Relaxed structures from a DFT study of SiCl4 adsorbed on Si-terminated PtSi(011) (axes b < a < c)

They can include metastable forms and reference structures, such as a clean host or a free molecule. Learned potentials proposed many of the starting structures, and made any amorphous part.

A slab (Cl4Pt48Si49), relaxed in rev-vdW-DF2 with the first 48 atoms held:
101
Lattice="13.2958 0 0 -5.9615 11.8844 0 0 0 27.5" pbc="T T F"
Si 6.135 1.099 6
Si 12.101 1.52 6
Si 1.321 4.07 6
Si 7.286 4.491 6
Si -3.494 7.041 6
Si 2.472 7.462 6
Si 4.988 10.012 6
Si -2.342 10.433 6
Pt 3.877 0.831 6.859
Pt 8.06 2.352 6.859
Pt -0.938 3.802 6.859
Pt 3.245 5.323 6.859
Pt 7.544 6.773 6.859
Pt -1.569 8.294 6.859
Pt 2.729 9.744 6.859
Pt 6.912 11.265 6.859
Pt 10.164 0.376 7.21
Pt 1.167 1.826 7.21
Pt 5.35 3.347 7.21
Pt 9.648 4.797 7.21
Pt 0.535 6.318 7.21
Pt 4.834 7.768 7.21
Pt -4.279 9.289 7.21
Pt 0.019 10.739 7.21
Si 7.906 0.108 8.069
Si 10.422 2.658 8.069
Si 3.091 3.079 8.069
Si 5.607 5.629 8.069
Si -1.723 6.051 8.069
Si 0.793 8.601 8.069
Si 6.758 9.022 8.069
Si -4.021 11.572 8.069
Si 4.608 0.151 9.099
Si 7.124 2.701 9.099
Si -0.206 3.122 9.099
Si 2.31 5.672 9.099
Si 8.275 6.093 9.099
Si -2.505 8.643 9.099
Si 3.461 9.065 9.099
Si 5.977 11.615 9.099
Pt 0.567 0.984 9.958
Pt 4.866 2.433 9.958
Pt 9.049 3.955 9.958
Pt 0.051 5.405 9.958
Pt 4.234 6.926 9.958
Pt 8.533 8.376 9.958
Pt -0.58 9.897 9.958
Pt 3.719 11.347 9.958
Pt 6.953 0.473 10.266
Pt 11.175 1.971 10.265
Pt 2.139 3.445 10.265
Pt 6.361 4.942 10.266
Pt -2.677 6.417 10.266
Pt 1.547 7.912 10.267
Pt 5.806 9.387 10.267
Pt -3.268 10.884 10.266
Si 2.846 1.301 11.12
Si 8.943 1.641 11.12
Si -1.969 4.274 11.114
Si 4.129 4.612 11.121
Si 6.511 7.244 11.122
Si -0.685 7.583 11.12
Si 1.697 10.215 11.121
Si 7.797 10.554 11.12
Si -0.436 1.224 12.289
Si 5.535 1.646 12.289
Si 8.043 4.2 12.287
Si 0.72 4.615 12.287
Si 3.231 7.168 12.289
Si 9.198 7.59 12.289
Si -1.582 10.141 12.289
Si 4.386 10.558 12.289
Pt 10.532 0.983 13.043
Pt 1.547 2.427 13.041
Pt 5.719 3.956 13.048
Pt 10.025 5.402 13.046
Pt 0.906 6.925 13.049
Pt -3.908 9.899 13.048
Pt 0.399 11.342 13.049
Pt 5.211 8.371 13.05
Pt 3.58 0.429 13.199
Pt 7.835 1.904 13.2
Pt -1.24 3.398 13.19
Pt 3.021 4.873 13.2
Pt 7.243 6.373 13.201
Pt -1.794 7.847 13.198
Pt 2.429 9.342 13.2
Pt 6.688 10.815 13.199
Si 1.298 0.171 14.161
Si 3.817 2.72 14.166
Si 9.775 3.146 14.156
Si -1.003 5.691 14.154
Si 4.961 6.115 14.165
Si 7.482 8.664 14.168
Si 0.148 9.085 14.165
Si 2.668 11.634 14.168
Cl 11.889 1.099 16.937
Cl 0.949 3.449 16.889
Cl 11.088 4.268 17.547
Si -0.774 2.838 17.789
Cl -0.442 2.546 19.774

A slab (Cl4Pt48Si49), relaxed in rev-vdW-DF2 with the first 48 atoms held:
101
Lattice="13.2958 0 0 -5.9615 11.8844 0 0 0 27.5" pbc="T T F"
Si 6.135 1.099 6
Si 12.101 1.52 6
Si 1.321 4.07 6
Si 7.286 4.491 6
Si -3.494 7.041 6
Si 2.472 7.462 6
Si 4.988 10.012 6
Si -2.342 10.433 6
Pt 3.877 0.831 6.859
Pt 8.06 2.352 6.859
Pt -0.938 3.802 6.859
Pt 3.245 5.323 6.859
Pt 7.544 6.773 6.859
Pt -1.569 8.294 6.859
Pt 2.729 9.744 6.859
Pt 6.912 11.265 6.859
Pt 10.164 0.376 7.21
Pt 1.167 1.826 7.21
Pt 5.35 3.347 7.21
Pt 9.648 4.797 7.21
Pt 0.535 6.318 7.21
Pt 4.834 7.768 7.21
Pt -4.279 9.289 7.21
Pt 0.019 10.739 7.21
Si 7.906 0.108 8.069
Si 10.422 2.658 8.069
Si 3.091 3.079 8.069
Si 5.607 5.629 8.069
Si -1.723 6.051 8.069
Si 0.793 8.601 8.069
Si 6.758 9.022 8.069
Si -4.021 11.572 8.069
Si 4.608 0.151 9.099
Si 7.124 2.701 9.099
Si -0.206 3.122 9.099
Si 2.31 5.672 9.099
Si 8.275 6.093 9.099
Si -2.505 8.643 9.099
Si 3.461 9.065 9.099
Si 5.977 11.615 9.099
Pt 0.567 0.984 9.958
Pt 4.866 2.433 9.958
Pt 9.049 3.955 9.958
Pt 0.051 5.405 9.958
Pt 4.234 6.926 9.958
Pt 8.533 8.376 9.958
Pt -0.58 9.897 9.958
Pt 3.719 11.347 9.958
Pt 6.953 0.473 10.267
Pt 11.175 1.97 10.266
Pt 2.139 3.445 10.266
Pt 6.361 4.941 10.267
Pt -2.675 6.416 10.265
Pt 1.548 7.912 10.266
Pt 5.805 9.387 10.266
Pt -3.268 10.884 10.264
Si 2.845 1.302 11.121
Si 8.943 1.641 11.121
Si -1.969 4.272 11.12
Si 4.129 4.612 11.121
Si 6.511 7.244 11.12
Si -0.685 7.585 11.115
Si 1.697 10.215 11.12
Si 7.795 10.555 11.12
Si -0.436 1.228 12.289
Si 5.532 1.645 12.289
Si 8.044 4.197 12.289
Si 0.721 4.615 12.287
Si 3.233 7.168 12.289
Si 9.198 7.587 12.289
Si -1.585 10.14 12.288
Si 4.385 10.56 12.289
Pt 10.533 0.985 13.049
Pt 1.545 2.429 13.048
Pt 5.719 3.954 13.05
Pt 10.025 5.398 13.042
Pt 0.907 6.926 13.046
Pt 5.212 8.373 13.047
Pt -3.912 9.898 13.041
Pt 0.396 11.342 13.049
Pt 3.575 0.428 13.201
Pt 7.835 1.903 13.2
Pt -1.238 3.4 13.2
Pt 3.022 4.874 13.201
Pt 7.241 6.37 13.198
Pt -1.795 7.843 13.191
Pt 2.429 9.342 13.199
Pt 6.686 10.819 13.199
Si 1.293 0.173 14.167
Si 3.815 2.719 14.165
Si 9.776 3.144 14.169
Si -0.998 5.691 14.152
Si 4.963 6.115 14.167
Si 7.478 8.664 14.161
Si 0.147 9.083 14.16
Si 2.666 11.633 14.164
Cl 9.437 6.479 16.934
Cl -2.858 9.652 16.926
Cl -0.68 7.22 17.564
Si -2.611 7.831 17.805
Cl -3.032 7.967 19.789

A slab (Cl4Pt48Si49), relaxed in rev-vdW-DF2 with the first 48 atoms held:
101
Lattice="13.2958 0 0 -5.9615 11.8844 0 0 0 27.5" pbc="T T F"
Si 6.135 1.099 6
Si 12.101 1.52 6
Si 1.321 4.07 6
Si 7.286 4.491 6
Si -3.494 7.041 6
Si 2.472 7.462 6
Si 4.988 10.012 6
Si -2.342 10.433 6
Pt 3.877 0.831 6.859
Pt 8.06 2.352 6.859
Pt -0.938 3.802 6.859
Pt 3.245 5.323 6.859
Pt 7.544 6.773 6.859
Pt -1.569 8.294 6.859
Pt 2.729 9.744 6.859
Pt 6.912 11.265 6.859
Pt 10.164 0.376 7.21
Pt 1.167 1.826 7.21
Pt 5.35 3.347 7.21
Pt 9.648 4.797 7.21
Pt 0.535 6.318 7.21
Pt 4.834 7.768 7.21
Pt -4.279 9.289 7.21
Pt 0.019 10.739 7.21
Si 7.906 0.108 8.069
Si 10.422 2.658 8.069
Si 3.091 3.079 8.069
Si 5.607 5.629 8.069
Si -1.723 6.051 8.069
Si 0.793 8.601 8.069
Si 6.758 9.022 8.069
Si -4.021 11.572 8.069
Si 4.608 0.151 9.099
Si 7.124 2.701 9.099
Si -0.206 3.122 9.099
Si 2.31 5.672 9.099
Si 8.275 6.093 9.099
Si -2.505 8.643 9.099
Si 3.461 9.065 9.099
Si 5.977 11.615 9.099
Pt 0.567 0.984 9.958
Pt 4.866 2.433 9.958
Pt 9.049 3.955 9.958
Pt 0.051 5.405 9.958
Pt 4.234 6.926 9.958
Pt 8.533 8.376 9.958
Pt -0.58 9.897 9.958
Pt 3.719 11.347 9.958
Pt 6.953 0.473 10.266
Pt 11.175 1.971 10.265
Pt 2.138 3.445 10.267
Pt 6.361 4.942 10.266
Pt -2.676 6.416 10.266
Pt 1.546 7.913 10.267
Pt 5.806 9.387 10.266
Pt -3.267 10.883 10.265
Si 2.846 1.302 11.119
Si 8.942 1.642 11.12
Si -1.97 4.274 11.12
Si 4.129 4.612 11.122
Si 6.512 7.244 11.121
Si -0.685 7.582 11.122
Si 1.697 10.215 11.121
Si 7.797 10.555 11.114
Si -0.44 1.228 12.287
Si 5.534 1.648 12.288
Si 8.045 4.2 12.289
Si 0.718 4.617 12.289
Si 3.231 7.169 12.289
Si 9.202 7.588 12.288
Si -1.58 10.139 12.289
Si 4.385 10.558 12.289
Pt 10.531 0.985 13.043
Pt 1.543 2.43 13.048
Pt 5.718 3.958 13.049
Pt 10.027 5.401 13.048
Pt 0.906 6.926 13.05
Pt 5.212 8.37 13.046
Pt -3.906 9.898 13.044
Pt 0.399 11.345 13.048
Pt 3.579 0.43 13.197
Pt 7.834 1.907 13.2
Pt -1.24 3.401 13.2
Pt 3.02 4.875 13.2
Pt 7.244 6.373 13.201
Pt -1.792 7.846 13.201
Pt 2.429 9.341 13.2
Pt 6.687 10.814 13.191
Si 1.297 0.17 14.144
Si 3.814 2.721 14.166
Si 9.774 3.146 14.166
Si -0.999 5.691 14.166
Si 4.962 6.117 14.168
Si 7.485 8.663 14.162
Si 0.149 9.086 14.168
Si 2.666 11.636 14.159
Cl 11.978 1.211 16.884
Cl 4.852 9.979 16.932
Cl -5.229 10.557 17.547
Si 6.173 11.275 17.785
Cl 5.767 11.459 19.77

A slab (Cl4Pt48Si49), relaxed in rev-vdW-DF2 with the first 48 atoms held:
101
Lattice="13.2958 0 0 -5.9615 11.8844 0 0 0 27.5" pbc="T T F"
Si 6.135 1.099 6
Si 12.101 1.52 6
Si 1.321 4.07 6
Si 7.286 4.491 6
Si -3.494 7.041 6
Si 2.472 7.462 6
Si 4.988 10.012 6
Si -2.342 10.433 6
Pt 3.877 0.831 6.859
Pt 8.06 2.352 6.859
Pt -0.938 3.802 6.859
Pt 3.245 5.323 6.859
Pt 7.544 6.773 6.859
Pt -1.569 8.294 6.859
Pt 2.729 9.744 6.859
Pt 6.912 11.265 6.859
Pt 10.164 0.376 7.21
Pt 1.167 1.826 7.21
Pt 5.35 3.347 7.21
Pt 9.648 4.797 7.21
Pt 0.535 6.318 7.21
Pt 4.834 7.768 7.21
Pt -4.279 9.289 7.21
Pt 0.019 10.739 7.21
Si 7.906 0.108 8.069
Si 10.422 2.658 8.069
Si 3.091 3.079 8.069
Si 5.607 5.629 8.069
Si -1.723 6.051 8.069
Si 0.793 8.601 8.069
Si 6.758 9.022 8.069
Si -4.021 11.572 8.069
Si 4.608 0.151 9.099
Si 7.124 2.701 9.099
Si -0.206 3.122 9.099
Si 2.31 5.672 9.099
Si 8.275 6.093 9.099
Si -2.505 8.643 9.099
Si 3.461 9.065 9.099
Si 5.977 11.615 9.099
Pt 0.567 0.984 9.958
Pt 4.866 2.433 9.958
Pt 9.049 3.955 9.958
Pt 0.051 5.405 9.958
Pt 4.234 6.926 9.958
Pt 8.533 8.376 9.958
Pt -0.58 9.897 9.958
Pt 3.719 11.347 9.958
Pt 6.952 0.474 10.266
Pt 11.175 1.97 10.266
Pt 2.139 3.444 10.266
Pt 6.361 4.942 10.265
Pt -2.676 6.416 10.266
Pt 1.546 7.913 10.267
Pt 5.805 9.387 10.266
Pt -3.268 10.884 10.266
Si 2.845 1.302 11.121
Si 8.944 1.641 11.118
Si -1.97 4.273 11.119
Si 4.128 4.614 11.116
Si 6.512 7.245 11.119
Si -0.686 7.583 11.122
Si 1.697 10.216 11.121
Si 7.797 10.554 11.121
Si -0.433 1.226 12.288
Si 5.535 1.645 12.289
Si 8.045 4.199 12.29
Si 0.717 4.619 12.288
Si 3.228 7.171 12.285
Si 9.201 7.589 12.289
Si -1.582 10.142 12.289
Si 4.388 10.559 12.288
Pt 10.537 0.983 13.047
Pt 1.545 2.431 13.048
Pt 5.719 3.957 13.043
Pt 10.027 5.402 13.047
Pt 0.903 6.929 13.049
Pt 5.212 8.372 13.049
Pt -3.908 9.898 13.049
Pt 0.399 11.343 13.051
Pt 3.578 0.429 13.201
Pt 7.838 1.902 13.196
Pt -1.235 3.4 13.197
Pt 3.017 4.876 13.194
Pt 7.244 6.373 13.197
Pt -1.794 7.847 13.201
Pt 2.43 9.342 13.199
Pt 6.69 10.817 13.2
Si 1.297 0.173 14.166
Si 3.813 2.723 14.157
Si 9.782 3.142 14.155
Si -1.001 5.692 14.167
Si 4.957 6.116 14.153
Si 7.483 8.663 14.168
Si 0.148 9.088 14.166
Si 2.673 11.63 14.164
Cl 6.592 1.862 16.862
Cl 7.838 4.951 16.923
Cl 4.606 4.447 17.517
Si 6.481 3.685 17.765
Cl 6.875 3.489 19.75

A slab (Cl4Pt48Si49), relaxed in rev-vdW-DF2 with the first 48 atoms held:
101
Lattice="13.2958 0 0 -5.9615 11.8844 0 0 0 27.5" pbc="T T F"
Si 6.135 1.099 6
Si 12.101 1.52 6
Si 1.321 4.07 6
Si 7.286 4.491 6
Si -3.494 7.041 6
Si 2.472 7.462 6
Si 4.988 10.012 6
Si -2.342 10.433 6
Pt 3.877 0.831 6.859
Pt 8.06 2.352 6.859
Pt -0.938 3.802 6.859
Pt 3.245 5.323 6.859
Pt 7.544 6.773 6.859
Pt -1.569 8.294 6.859
Pt 2.729 9.744 6.859
Pt 6.912 11.265 6.859
Pt 10.164 0.376 7.21
Pt 1.167 1.826 7.21
Pt 5.35 3.347 7.21
Pt 9.648 4.797 7.21
Pt 0.535 6.318 7.21
Pt 4.834 7.768 7.21
Pt -4.279 9.289 7.21
Pt 0.019 10.739 7.21
Si 7.906 0.108 8.069
Si 10.422 2.658 8.069
Si 3.091 3.079 8.069
Si 5.607 5.629 8.069
Si -1.723 6.051 8.069
Si 0.793 8.601 8.069
Si 6.758 9.022 8.069
Si -4.021 11.572 8.069
Si 4.608 0.151 9.099
Si 7.124 2.701 9.099
Si -0.206 3.122 9.099
Si 2.31 5.672 9.099
Si 8.275 6.093 9.099
Si -2.505 8.643 9.099
Si 3.461 9.065 9.099
Si 5.977 11.615 9.099
Pt 0.567 0.984 9.958
Pt 4.866 2.433 9.958
Pt 9.049 3.955 9.958
Pt 0.051 5.405 9.958
Pt 4.234 6.926 9.958
Pt 8.533 8.376 9.958
Pt -0.58 9.897 9.958
Pt 3.719 11.347 9.958
Pt 6.953 0.473 10.266
Pt 11.175 1.971 10.266
Pt 2.139 3.445 10.265
Pt 6.361 4.942 10.266
Pt -2.677 6.417 10.265
Pt 1.547 7.912 10.267
Pt 5.806 9.387 10.267
Pt -3.268 10.884 10.266
Si 2.846 1.301 11.12
Si 8.943 1.641 11.121
Si -1.969 4.274 11.115
Si 4.13 4.612 11.12
Si 6.511 7.244 11.122
Si -0.686 7.584 11.119
Si 1.697 10.215 11.121
Si 7.796 10.554 11.121
Si -0.437 1.226 12.289
Si 5.536 1.646 12.289
Si 8.044 4.2 12.288
Si 0.722 4.614 12.287
Si 3.232 7.169 12.289
Si 9.198 7.591 12.289
Si -1.581 10.142 12.288
Si 4.386 10.559 12.289
Pt 10.533 0.983 13.047
Pt 1.547 2.427 13.043
Pt 5.72 3.956 13.048
Pt 10.025 5.403 13.044
Pt 0.906 6.926 13.048
Pt 5.211 8.372 13.05
Pt -3.908 9.9 13.048
Pt 0.4 11.342 13.049
Pt 3.581 0.43 13.2
Pt 7.836 1.905 13.2
Pt -1.24 3.398 13.191
Pt 3.022 4.874 13.2
Pt 7.243 6.373 13.202
Pt -1.794 7.849 13.197
Pt 2.43 9.342 13.2
Pt 6.687 10.816 13.2
Si -1.003 5.692 14.143
Si 1.298 0.172 14.159
Si 3.818 2.72 14.166
Si 9.776 3.147 14.163
Si 4.961 6.115 14.166
Si 7.482 8.664 14.168
Si 0.149 9.086 14.166
Si 2.669 11.634 14.167
Cl 12.202 1.415 16.933
Cl 1.115 3.902 16.886
Cl -2.09 4.526 17.545
Si -0.568 3.189 17.785
Cl -0.217 2.918 19.771
